Relaxed surfaces of MgV2O6 (Pbcn)

Miller indices refer to the conventional cell with roughly a = 13.5 Å, b = 5.6 Å, c = 4.8 Å. A slab's termination, or an adsorbate's site, needn't be the most stable one. Unless it was free, the lattice is the bulk crystal's, which may come from another functional.

A (010) slab with OH added as an adsorbate (1 H, 16 Mg, 97 O and 32 V atoms, net moment 1 μB), relaxed in r2SCAN with the first 72 atoms held:
146
Lattice="9.6001 0 0 0 13.548 0 0 0 24.5978" pbc="T T F"
O 0.682 1.928 5.329
O 5.482 1.928 5.329
O 1.718 11.62 5.329
O 6.518 11.62 5.329
O 2.956 3.408 6.148
O 7.756 3.408 6.148
O 4.515 5.625 6.125
O 9.315 5.625 6.125
O 2.685 7.923 6.125
O 7.485 7.923 6.125
O 4.244 10.14 6.148
O 9.044 10.14 6.148
V 1.515 2.421 6.585
V 6.315 2.421 6.585
V 0.885 11.127 6.585
V 5.685 11.127 6.585
Mg 1.2 6.774 6.862
Mg 6 6.774 6.862
V 3.776 4.604 7.164
V 8.576 4.604 7.164
V 3.424 8.944 7.164
V 8.224 8.944 7.164
Mg 3.6 0 7.473
Mg 8.4 0 7.473
O 2.013 1.042 7.481
O 6.813 1.042 7.481
O 0.387 12.506 7.481
O 5.187 12.506 7.481
O 0.475 3.459 7.573
O 5.275 3.459 7.573
O 1.925 10.089 7.573
O 6.726 10.089 7.573
O 2.303 5.42 7.729
O 7.103 5.42 7.729
O 0.097 8.128 7.729
O 4.897 8.128 7.729
O 4.663 5.488 8.785
O 9.463 5.488 8.785
O 2.537 8.06 8.785
O 7.337 8.06 8.785
O 4.362 1.165 8.951
O 9.162 1.165 8.951
O 2.878 3.408 9.04
O 7.678 3.408 9.04
O 4.322 10.141 9.04
O 9.122 10.141 9.04
O 2.838 12.383 8.951
O 7.638 12.383 8.951
Mg 1.2 0 9.174
Mg 6 0 9.174
V 1.269 4.56 9.309
V 6.069 4.56 9.309
V 1.131 8.988 9.309
V 5.931 8.988 9.309
V 3.618 2.201 10.042
V 8.418 2.201 10.042
Mg 3.6 6.774 10.001
Mg 8.4 6.774 10.001
V 3.582 11.347 10.042
V 8.382 11.347 10.042
O 0.496 3.35 10.31
O 5.296 3.35 10.31
O 1.904 10.198 10.31
O 6.704 10.198 10.31
O 1.946 5.633 10.386
O 6.747 5.633 10.386
O 0.454 7.915 10.386
O 5.254 7.915 10.386
O 2.18 1.321 10.472
O 6.98 1.321 10.472
O 0.22 12.227 10.472
O 5.02 12.227 10.472
O 4.548 1.318 11.643
O 9.39 1.317 11.595
O 7.411 12.203 11.584
O 4.365 5.634 11.714
O 2.852 7.918 11.717
O 7.657 7.912 11.712
O 2.631 12.245 11.65
O 7.71 3.349 11.787
O 2.919 3.367 11.808
O 9.173 5.625 11.759
O 4.301 10.195 11.794
O 9.105 10.193 11.801
V 1.225 2.185 12.046
V 5.996 2.183 12.025
Mg 1.2 6.802 12.112
Mg 6.009 6.805 12.132
V 5.949 11.346 12.067
V 1.194 11.385 12.069
V 3.744 4.537 12.788
V 8.499 4.506 12.795
V 3.507 9.002 12.801
V 8.31 9.006 12.791
Mg 8.332 13.473 12.795
O 0.505 3.423 13.033
Mg 3.651 0.025 13.092
O 6.71 1.163 13.118
O 5.279 3.407 13.056
O 6.72 10.136 13.08
O 1.919 10.153 13.068
O 5.252 12.378 13.128
O 1.981 1.188 13.157
O 0.439 12.407 13.159
O 2.307 5.5 13.346
O 7.101 5.486 13.327
O 0.103 8.04 13.361
O 4.898 8.055 13.359
O 9.054 1.134 14.235
O 4.764 5.421 14.379
O 9.574 5.439 14.448
O 2.484 8.155 14.374
O 7.276 8.156 14.378
O 4.32 10.137 14.541
O 9.124 10.118 14.523
O 2.89 3.437 14.615
O 7.804 3.495 14.559
O 7.545 12.539 14.569
Mg 1.124 0.109 14.717
O 2.737 12.576 14.664
O 4.51 1.047 14.81
V 1.512 4.707 14.912
V 6.281 4.661 14.928
Mg 6.357 0.461 15.017
V 1.019 8.986 14.951
V 5.831 9.015 14.958
Mg 3.7 6.856 15.162
Mg 8.448 6.856 15.208
V 8.742 2.214 15.461
V 3.274 11.186 15.527
V 8.082 11.188 15.476
V 4.008 2.48 15.624
O 5.47 3.443 15.945
O 0.439 3.557 15.928
O 2.227 5.689 15.988
O 6.987 5.683 15.981
O 0.296 7.976 16.014
O 5.106 7.993 16.009
O 1.839 10.179 15.95
O 6.66 10.193 15.968
O 0.75 1.3 16.287
O 7.5 1.548 16.305
O 8.913 11.732 16.715
O 4.063 11.643 16.821
H 1.369 1.677 16.931
O 3.294 2.125 17.003

A (010) slab with OH added as an adsorbate (1 H, 16 Mg, 97 O and 32 V atoms, net moment 1 μB), relaxed in r2SCAN with the first 72 atoms held:
146
Lattice="9.6001 0 0 0 13.548 0 0 0 24.5978" pbc="T T F"
O 0.682 1.928 5.329
O 5.482 1.928 5.329
O 1.718 11.62 5.329
O 6.518 11.62 5.329
O 2.956 3.408 6.148
O 7.756 3.408 6.148
O 4.515 5.625 6.125
O 9.315 5.625 6.125
O 2.685 7.923 6.125
O 7.485 7.923 6.125
O 4.244 10.14 6.148
O 9.044 10.14 6.148
V 1.515 2.421 6.585
V 6.315 2.421 6.585
V 0.885 11.127 6.585
V 5.685 11.127 6.585
Mg 1.2 6.774 6.862
Mg 6 6.774 6.862
V 3.776 4.604 7.164
V 8.576 4.604 7.164
V 3.424 8.944 7.164
V 8.224 8.944 7.164
Mg 3.6 0 7.473
Mg 8.4 0 7.473
O 2.013 1.042 7.481
O 6.813 1.042 7.481
O 0.387 12.506 7.481
O 5.187 12.506 7.481
O 0.475 3.459 7.573
O 5.275 3.459 7.573
O 1.925 10.089 7.573
O 6.726 10.089 7.573
O 2.303 5.42 7.729
O 7.103 5.42 7.729
O 0.097 8.128 7.729
O 4.897 8.128 7.729
O 4.663 5.488 8.785
O 9.463 5.488 8.785
O 2.537 8.06 8.785
O 7.337 8.06 8.785
O 4.362 1.165 8.951
O 9.162 1.165 8.951
O 2.878 3.408 9.04
O 7.678 3.408 9.04
O 4.322 10.141 9.04
O 9.122 10.141 9.04
O 2.838 12.383 8.951
O 7.638 12.383 8.951
Mg 1.2 0 9.174
Mg 6 0 9.174
V 1.269 4.56 9.309
V 6.069 4.56 9.309
V 1.131 8.988 9.309
V 5.931 8.988 9.309
V 3.618 2.201 10.042
V 8.418 2.201 10.042
Mg 3.6 6.774 10.001
Mg 8.4 6.774 10.001
V 3.582 11.347 10.042
V 8.382 11.347 10.042
O 0.496 3.35 10.31
O 5.296 3.35 10.31
O 1.904 10.198 10.31
O 6.704 10.198 10.31
O 1.946 5.633 10.386
O 6.747 5.633 10.386
O 0.454 7.915 10.386
O 5.254 7.915 10.386
O 2.18 1.321 10.472
O 6.98 1.321 10.472
O 0.22 12.227 10.472
O 5.02 12.227 10.472
O 4.576 1.317 11.625
O 9.357 1.328 11.627
O 2.619 12.236 11.631
O 7.419 12.24 11.637
O 4.367 5.64 11.727
O 9.152 5.628 11.717
O 2.864 7.902 11.712
O 7.646 7.903 11.715
O 7.697 3.34 11.785
O 2.903 3.377 11.797
O 4.284 10.197 11.807
O 9.083 10.209 11.757
V 1.17 11.368 12.03
V 5.981 11.367 12.05
V 1.213 2.208 12.055
V 6.023 2.176 12.065
Mg 1.191 6.759 12.108
Mg 6.01 6.764 12.129
V 8.5 4.522 12.784
V 3.694 4.554 12.798
V 3.504 8.986 12.785
V 8.321 9.005 12.766
Mg 3.524 0.027 12.915
Mg 8.464 0.057 12.961
O 1.9 10.116 12.997
O 1.93 1.192 13.097
O 0.477 3.429 13.094
O 5.28 3.393 13.05
O 6.695 10.13 13.055
O 5.168 12.382 13.104
O 6.746 1.155 13.188
O 0.477 12.347 13.195
O 2.316 5.545 13.346
O 7.08 5.451 13.315
O 0.153 8.114 13.3
O 4.927 8.092 13.361
O 4.777 5.416 14.392
O 9.54 5.484 14.385
O 7.314 8.106 14.375
O 2.559 8.241 14.405
O 9.024 10.153 14.424
O 7.764 3.427 14.514
O 2.912 3.512 14.539
O 7.546 12.466 14.487
O 4.271 1.001 14.566
O 9.355 0.915 14.722
O 4.385 10.154 14.724
Mg 5.904 13.486 14.658
V 1.085 9.13 14.835
V 6.267 4.608 14.92
V 1.396 4.66 14.947
O 2.765 12.582 14.924
V 5.857 8.909 14.959
Mg 3.615 6.776 15.162
Mg 0.789 12.815 15.2
Mg 8.513 6.859 15.301
V 8.04 11.156 15.438
V 3.933 2.44 15.497
V 8.831 2.373 15.494
O 1.747 10.533 15.605
V 3.777 11.358 15.825
O 5.437 3.336 15.871
O 0.618 3.434 15.943
O 7.015 5.614 15.971
O 2.132 5.688 15.989
O 5.133 7.883 15.992
O 0.348 8.173 15.963
O 6.739 10.088 16.013
O 5.054 12.348 16.077
O 9.119 11.832 16.479
O 3.19 2.028 16.831
O 8.03 1.957 16.794
O 3.512 10.803 17.484
H 2.679 10.326 17.602

A (010) slab with OH added as an adsorbate (1 H, 16 Mg, 97 O and 32 V atoms, net moment 1 μB), relaxed in r2SCAN with the first 72 atoms held:
146
Lattice="9.6001 0 0 0 13.548 0 0 0 24.5978" pbc="T T F"
O 0.682 1.928 5.329
O 5.482 1.928 5.329
O 1.718 11.62 5.329
O 6.518 11.62 5.329
O 2.956 3.408 6.148
O 7.756 3.408 6.148
O 4.515 5.625 6.125
O 9.315 5.625 6.125
O 2.685 7.923 6.125
O 7.485 7.923 6.125
O 4.244 10.14 6.148
O 9.044 10.14 6.148
V 1.515 2.421 6.585
V 6.315 2.421 6.585
V 0.885 11.127 6.585
V 5.685 11.127 6.585
Mg 1.2 6.774 6.862
Mg 6 6.774 6.862
V 3.776 4.604 7.164
V 8.576 4.604 7.164
V 3.424 8.944 7.164
V 8.224 8.944 7.164
Mg 3.6 0 7.473
Mg 8.4 0 7.473
O 2.013 1.042 7.481
O 6.813 1.042 7.481
O 0.387 12.506 7.481
O 5.187 12.506 7.481
O 0.475 3.459 7.573
O 5.275 3.459 7.573
O 1.925 10.089 7.573
O 6.726 10.089 7.573
O 2.303 5.42 7.729
O 7.103 5.42 7.729
O 0.097 8.128 7.729
O 4.897 8.128 7.729
O 4.663 5.488 8.785
O 9.463 5.488 8.785
O 2.537 8.06 8.785
O 7.337 8.06 8.785
O 4.362 1.165 8.951
O 9.162 1.165 8.951
O 2.878 3.408 9.04
O 7.678 3.408 9.04
O 4.322 10.141 9.04
O 9.122 10.141 9.04
O 2.838 12.383 8.951
O 7.638 12.383 8.951
Mg 1.2 0 9.174
Mg 6 0 9.174
V 1.269 4.56 9.309
V 6.069 4.56 9.309
V 1.131 8.988 9.309
V 5.931 8.988 9.309
V 3.618 2.201 10.042
V 8.418 2.201 10.042
Mg 3.6 6.774 10.001
Mg 8.4 6.774 10.001
V 3.582 11.347 10.042
V 8.382 11.347 10.042
O 0.496 3.35 10.31
O 5.296 3.35 10.31
O 1.904 10.198 10.31
O 6.704 10.198 10.31
O 1.946 5.633 10.386
O 6.747 5.633 10.386
O 0.454 7.915 10.386
O 5.254 7.915 10.386
O 2.18 1.321 10.472
O 6.98 1.321 10.472
O 0.22 12.227 10.472
O 5.02 12.227 10.472
O 4.562 1.345 11.614
O 9.38 1.306 11.639
O 2.62 12.24 11.628
O 7.444 12.197 11.618
O 4.329 5.647 11.725
O 9.163 5.633 11.725
O 2.84 7.912 11.717
O 7.675 7.904 11.72
O 7.709 3.348 11.777
O 2.884 3.376 11.791
O 4.294 10.2 11.785
O 9.122 10.176 11.805
V 1.21 2.168 12.041
V 6.018 2.216 12.057
Mg 1.2 6.782 12.15
Mg 6.001 6.784 12.077
V 5.987 11.323 12.061
V 1.185 11.381 12.058
V 8.493 4.538 12.777
V 3.663 4.555 12.788
V 3.511 8.998 12.781
V 8.34 8.987 12.798
Mg 3.727 0.054 12.926
Mg 8.266 13.447 12.991
O 2.013 1.174 13.125
O 6.719 1.191 13.116
O 0.489 3.407 13.071
O 5.245 3.434 13.082
O 1.906 10.14 13.066
O 6.756 10.113 13.09
O 5.293 12.361 13.113
O 0.419 12.389 13.157
O 7.053 5.461 13.282
O 4.938 8.08 13.285
O 2.269 5.478 13.402
O 0.121 8.049 13.41
O 9.175 1.049 14.44
O 9.472 5.351 14.407
O 4.695 5.461 14.399
O 7.297 8.081 14.39
O 2.526 8.201 14.394
O 2.851 12.469 14.393
O 7.643 3.416 14.488
O 4.357 10.132 14.505
Mg 1.25 0.046 14.63
O 2.838 3.37 14.578
O 9.173 10.16 14.584
O 4.522 1.051 14.734
O 7.466 12.502 14.737
V 6.185 4.683 14.879
V 5.818 8.877 14.911
V 1.279 4.445 14.976
V 1.124 9.121 14.994
Mg 3.45 6.707 15.224
Mg 8.57 6.877 15.214
V 8.513 2.245 15.416
V 3.501 11.319 15.424
V 3.976 2.443 15.55
V 8.024 11.099 15.563
Mg 6.007 13.546 15.558
O 5.358 3.463 15.944
O 6.989 5.66 15.906
O 5.005 7.881 15.921
O 0.352 3.239 15.957
O 2.008 5.471 16.024
O 0.413 8.075 16.039
O 6.619 10.053 15.969
O 2.053 10.313 15.955
O 4.627 12.116 16.34
O 7.409 1.461 16.364
O 1.75 0.329 16.555
O 3.222 1.966 16.926
O 8.737 11.571 16.902
H 1.401 0.877 17.269

A (010) slab with OH added as an adsorbate (1 H, 16 Mg, 97 O and 32 V atoms, net moment 1 μB), relaxed in r2SCAN with the first 72 atoms held:
146
Lattice="9.6001 0 0 0 13.548 0 0 0 24.5978" pbc="T T F"
O 0.682 1.928 5.329
O 5.482 1.928 5.329
O 1.718 11.62 5.329
O 6.518 11.62 5.329
O 2.956 3.408 6.148
O 7.756 3.408 6.148
O 4.515 5.625 6.125
O 9.315 5.625 6.125
O 2.685 7.923 6.125
O 7.485 7.923 6.125
O 4.244 10.14 6.148
O 9.044 10.14 6.148
V 1.515 2.421 6.585
V 6.315 2.421 6.585
V 0.885 11.127 6.585
V 5.685 11.127 6.585
Mg 1.2 6.774 6.862
Mg 6 6.774 6.862
V 3.776 4.604 7.164
V 8.576 4.604 7.164
V 3.424 8.944 7.164
V 8.224 8.944 7.164
Mg 3.6 0 7.473
Mg 8.4 0 7.473
O 2.013 1.042 7.481
O 6.813 1.042 7.481
O 0.387 12.506 7.481
O 5.187 12.506 7.481
O 0.475 3.459 7.573
O 5.275 3.459 7.573
O 1.925 10.089 7.573
O 6.726 10.089 7.573
O 2.303 5.42 7.729
O 7.103 5.42 7.729
O 0.097 8.128 7.729
O 4.897 8.128 7.729
O 4.663 5.488 8.785
O 9.463 5.488 8.785
O 2.537 8.06 8.785
O 7.337 8.06 8.785
O 4.362 1.165 8.951
O 9.162 1.165 8.951
O 2.878 3.408 9.04
O 7.678 3.408 9.04
O 4.322 10.141 9.04
O 9.122 10.141 9.04
O 2.838 12.383 8.951
O 7.638 12.383 8.951
Mg 1.2 0 9.174
Mg 6 0 9.174
V 1.269 4.56 9.309
V 6.069 4.56 9.309
V 1.131 8.988 9.309
V 5.931 8.988 9.309
V 3.618 2.201 10.042
V 8.418 2.201 10.042
Mg 3.6 6.774 10.001
Mg 8.4 6.774 10.001
V 3.582 11.347 10.042
V 8.382 11.347 10.042
O 0.496 3.35 10.31
O 5.296 3.35 10.31
O 1.904 10.198 10.31
O 6.704 10.198 10.31
O 1.946 5.633 10.386
O 6.747 5.633 10.386
O 0.454 7.915 10.386
O 5.254 7.915 10.386
O 2.18 1.321 10.472
O 6.98 1.321 10.472
O 0.22 12.227 10.472
O 5.02 12.227 10.472
O 4.573 1.322 11.644
O 9.391 1.312 11.61
O 2.631 12.237 11.645
O 7.433 12.213 11.605
O 4.335 5.634 11.723
O 9.159 5.642 11.71
O 2.845 7.914 11.725
O 7.647 7.911 11.711
O 2.898 3.347 11.792
O 7.709 3.351 11.779
O 4.295 10.195 11.786
O 9.101 10.181 11.787
V 1.2 11.366 12.048
V 1.234 2.168 12.06
V 6.01 2.202 12.055
Mg 1.194 6.791 12.128
Mg 5.994 6.779 12.093
V 5.971 11.352 12.055
V 8.495 4.548 12.77
V 3.658 4.554 12.793
V 3.514 9.006 12.79
V 8.292 9.016 12.778
Mg 8.358 13.511 12.842
O 0.496 3.413 13.047
Mg 3.691 0.035 13.061
O 5.277 3.419 13.063
O 1.914 10.135 13.058
O 6.73 10.13 13.072
O 0.417 12.371 13.138
O 5.281 12.369 13.126
O 1.981 1.156 13.161
O 6.749 1.18 13.152
O 2.258 5.471 13.348
O 7.074 5.488 13.299
O 4.924 8.063 13.316
O 0.094 8.055 13.36
O 9.193 1.119 14.378
O 4.695 5.445 14.381
O 9.506 5.377 14.384
O 2.466 8.121 14.388
O 7.259 8.119 14.388
O 2.865 3.415 14.547
O 7.696 3.461 14.485
O 4.302 10.08 14.523
O 9.074 10.116 14.542
O 2.815 12.52 14.578
O 7.561 12.539 14.648
Mg 1.143 13.482 14.684
O 4.526 1.03 14.759
V 6.18 4.654 14.897
V 0.998 8.947 14.929
V 5.782 8.914 14.924
V 1.343 4.517 14.956
Mg 6.367 0.483 15.065
Mg 8.436 6.796 15.181
Mg 3.532 6.745 15.254
V 8.646 2.333 15.402
V 3.266 11.145 15.493
V 8.015 11.136 15.507
V 3.953 2.442 15.565
O 5.396 3.445 15.935
O 6.945 5.645 15.943
O 1.799 10.188 15.911
O 6.606 10.156 15.933
O 0.459 3.305 15.956
O 2.073 5.539 16.001
O 0.276 7.945 16.001
O 5.036 7.908 15.973
O 7.525 1.586 16.352
O 0.63 13.279 16.615
O 4.023 11.612 16.807
O 3.185 2.015 16.884
O 8.816 11.595 16.852
H 1.033 12.746 17.314

A (010) slab (16 Mg, 96 O and 32 V atoms), relaxed in r2SCAN with the first 72 atoms held:
144
Lattice="9.6001 0 0 0 13.548 0 0 0 24.5978" pbc="T T F"
O 0.682 1.928 5.329
O 5.482 1.928 5.329
O 1.718 11.62 5.329
O 6.518 11.62 5.329
O 2.956 3.408 6.148
O 7.756 3.408 6.148
O 4.515 5.625 6.125
O 9.315 5.625 6.125
O 2.685 7.923 6.125
O 7.485 7.923 6.125
O 4.244 10.14 6.148
O 9.044 10.14 6.148
V 1.515 2.421 6.585
V 6.315 2.421 6.585
V 0.885 11.127 6.585
V 5.685 11.127 6.585
Mg 1.2 6.774 6.862
Mg 6 6.774 6.862
V 3.776 4.604 7.164
V 8.576 4.604 7.164
V 3.424 8.944 7.164
V 8.224 8.944 7.164
Mg 3.6 0 7.473
Mg 8.4 0 7.473
O 2.013 1.042 7.481
O 6.813 1.042 7.481
O 0.387 12.506 7.481
O 5.187 12.506 7.481
O 0.475 3.459 7.573
O 5.275 3.459 7.573
O 1.925 10.089 7.573
O 6.726 10.089 7.573
O 2.303 5.42 7.729
O 7.103 5.42 7.729
O 0.097 8.128 7.729
O 4.897 8.128 7.729
O 4.663 5.488 8.785
O 9.463 5.488 8.785
O 2.537 8.06 8.785
O 7.337 8.06 8.785
O 4.362 1.165 8.951
O 9.162 1.165 8.951
O 2.878 3.408 9.04
O 7.678 3.408 9.04
O 4.322 10.141 9.04
O 9.122 10.141 9.04
O 2.838 12.383 8.951
O 7.638 12.383 8.951
Mg 1.2 0 9.174
Mg 6 0 9.174
V 1.269 4.56 9.309
V 6.069 4.56 9.309
V 1.131 8.988 9.309
V 5.931 8.988 9.309
V 3.618 2.201 10.042
V 8.418 2.201 10.042
Mg 3.6 6.774 10.001
Mg 8.4 6.774 10.001
V 3.582 11.347 10.042
V 8.382 11.347 10.042
O 0.496 3.35 10.31
O 5.296 3.35 10.31
O 1.904 10.198 10.31
O 6.704 10.198 10.31
O 1.946 5.633 10.386
O 6.747 5.633 10.386
O 0.454 7.915 10.386
O 5.254 7.915 10.386
O 2.18 1.321 10.472
O 6.98 1.321 10.472
O 0.22 12.227 10.472
O 5.02 12.227 10.472
O 4.579 1.324 11.65
O 9.389 1.307 11.627
O 7.428 12.211 11.6
O 4.34 5.637 11.727
O 9.166 5.639 11.711
O 2.848 7.914 11.716
O 7.65 7.91 11.708
O 2.631 12.24 11.652
O 2.901 3.353 11.784
O 7.712 3.354 11.773
O 4.296 10.194 11.785
O 9.101 10.178 11.782
V 1.228 2.173 12.047
V 1.204 11.358 12.039
V 6.014 2.207 12.056
Mg 1.198 6.801 12.127
Mg 5.996 6.793 12.098
V 5.968 11.342 12.056
V 8.496 4.549 12.768
V 3.661 4.553 12.789
V 3.521 8.995 12.794
V 8.298 9.011 12.78
Mg 8.33 13.49 12.87
O 0.493 3.403 13.049
Mg 3.719 0.039 13.09
O 2.012 1.165 13.138
O 5.278 3.427 13.065
O 1.912 10.143 13.054
O 6.731 10.129 13.08
O 0.402 12.371 13.124
O 5.27 12.357 13.12
O 6.765 1.205 13.164
O 2.254 5.469 13.34
O 7.076 5.487 13.294
O 4.921 8.067 13.319
O 0.096 8.045 13.354
O 9.513 5.385 14.384
O 4.697 5.457 14.386
O 2.47 8.131 14.372
O 7.264 8.124 14.381
O 9.232 1.088 14.475
O 2.872 3.425 14.543
O 7.708 3.462 14.479
O 4.306 10.1 14.532
O 9.098 10.111 14.523
Mg 1.178 13.509 14.541
O 7.526 12.565 14.622
O 2.804 12.56 14.67
O 4.556 1.041 14.77
V 1.365 4.552 14.947
V 6.18 4.668 14.89
V 0.997 8.959 14.932
V 5.808 8.953 14.948
Mg 6.407 0.533 15.11
Mg 8.441 6.811 15.18
Mg 3.562 6.789 15.259
V 8.674 2.376 15.422
V 3.281 11.141 15.535
V 8.039 11.164 15.484
V 3.965 2.455 15.562
O 5.41 3.452 15.933
O 6.953 5.652 15.936
O 1.818 10.171 15.925
O 0.476 3.335 15.97
O 2.094 5.571 15.99
O 0.283 7.945 15.998
O 5.051 7.936 15.984
O 6.625 10.153 15.956
O 7.573 1.647 16.408
O 8.863 11.664 16.745
O 4.06 11.556 16.847
O 3.192 2.031 16.878

A (010) slab (16 Mg, 96 O and 32 V atoms), relaxed in HSE06+D4 with the first 72 atoms held:
144
Lattice="9.6001 0 0 0 13.548 0 0 0 24.5978" pbc="T T F"
O 0.682 1.928 5.329
O 5.482 1.928 5.329
O 1.718 11.62 5.329
O 6.518 11.62 5.329
O 2.956 3.408 6.148
O 7.756 3.408 6.148
O 4.515 5.625 6.125
O 9.315 5.625 6.125
O 2.685 7.923 6.125
O 7.485 7.923 6.125
O 4.244 10.14 6.148
O 9.044 10.14 6.148
V 1.515 2.421 6.585
V 6.315 2.421 6.585
V 0.885 11.127 6.585
V 5.685 11.127 6.585
Mg 1.2 6.774 6.862
Mg 6 6.774 6.862
V 3.776 4.604 7.164
V 8.576 4.604 7.164
V 3.424 8.944 7.164
V 8.224 8.944 7.164
Mg 3.6 0 7.473
Mg 8.4 0 7.473
O 2.013 1.042 7.481
O 6.813 1.042 7.481
O 0.387 12.506 7.481
O 5.187 12.506 7.481
O 0.475 3.459 7.573
O 5.275 3.459 7.573
O 1.925 10.089 7.573
O 6.726 10.089 7.573
O 2.303 5.42 7.729
O 7.103 5.42 7.729
O 0.097 8.128 7.729
O 4.897 8.128 7.729
O 4.663 5.488 8.785
O 9.463 5.488 8.785
O 2.537 8.06 8.785
O 7.337 8.06 8.785
O 4.362 1.165 8.951
O 9.162 1.165 8.951
O 2.878 3.408 9.04
O 7.678 3.408 9.04
O 4.322 10.141 9.04
O 9.122 10.141 9.04
O 2.838 12.383 8.951
O 7.638 12.383 8.951
Mg 1.2 0 9.174
Mg 6 0 9.174
V 1.269 4.56 9.309
V 6.069 4.56 9.309
V 1.131 8.988 9.309
V 5.931 8.988 9.309
V 3.618 2.201 10.042
V 8.418 2.201 10.042
Mg 3.6 6.774 10.001
Mg 8.4 6.774 10.001
V 3.582 11.347 10.042
V 8.382 11.347 10.042
O 0.496 3.35 10.31
O 5.296 3.35 10.31
O 1.904 10.198 10.31
O 6.704 10.198 10.31
O 1.946 5.633 10.386
O 6.747 5.633 10.386
O 0.454 7.915 10.386
O 5.254 7.915 10.386
O 2.18 1.321 10.472
O 6.98 1.321 10.472
O 0.22 12.227 10.472
O 5.02 12.227 10.472
O 9.397 1.314 11.611
O 4.593 1.352 11.642
O 2.623 12.232 11.633
O 7.42 12.181 11.591
O 4.341 5.624 11.727
O 9.169 5.626 11.704
O 2.844 7.927 11.709
O 7.647 7.92 11.708
O 2.915 3.361 11.764
O 7.722 3.355 11.756
O 4.287 10.192 11.768
O 9.086 10.167 11.763
V 1.22 2.171 12.019
V 1.214 11.363 12.01
V 6.015 2.229 12.057
Mg 1.197 6.805 12.129
Mg 5.997 6.794 12.106
V 5.966 11.319 12.054
V 8.506 4.538 12.736
V 3.66 4.543 12.759
V 3.509 9.005 12.763
V 8.296 9.022 12.75
Mg 8.319 13.477 12.833
O 0.504 3.399 13.004
O 5.287 3.433 13.039
O 1.902 10.149 13.006
Mg 3.744 0.057 13.068
O 2.019 1.181 13.089
O 6.765 1.221 13.132
O 6.724 10.121 13.055
O 5.27 12.335 13.087
O 0.401 12.358 13.078
O 2.276 5.467 13.31
O 7.103 5.476 13.263
O 0.07 8.045 13.329
O 4.89 8.073 13.287
O 9.541 5.38 14.339
O 2.438 8.137 14.324
O 7.227 8.116 14.347
O 9.24 1.088 14.427
O 7.737 3.467 14.439
O 4.731 5.46 14.355
O 2.901 3.44 14.502
O 4.275 10.089 14.487
O 9.065 10.097 14.481
Mg 1.186 13.515 14.457
O 2.804 12.567 14.618
O 7.523 12.57 14.601
O 4.577 1.053 14.742
V 6.201 4.677 14.849
V 1.382 4.556 14.894
V 5.787 8.942 14.9
V 0.976 8.96 14.881
Mg 6.433 0.557 15.078
Mg 8.45 6.816 15.085
Mg 3.558 6.793 15.161
V 8.706 2.383 15.359
V 8.002 11.148 15.431
V 3.997 2.473 15.51
V 3.253 11.138 15.466
O 1.785 10.185 15.839
O 0.507 3.327 15.893
O 5.444 3.451 15.868
O 2.092 5.564 15.926
O 6.967 5.647 15.877
O 5.035 7.943 15.926
O 0.282 7.959 15.94
O 6.583 10.153 15.881
O 7.628 1.672 16.354
O 8.787 11.6 16.709
O 3.246 2.073 16.823
O 4.008 11.532 16.775
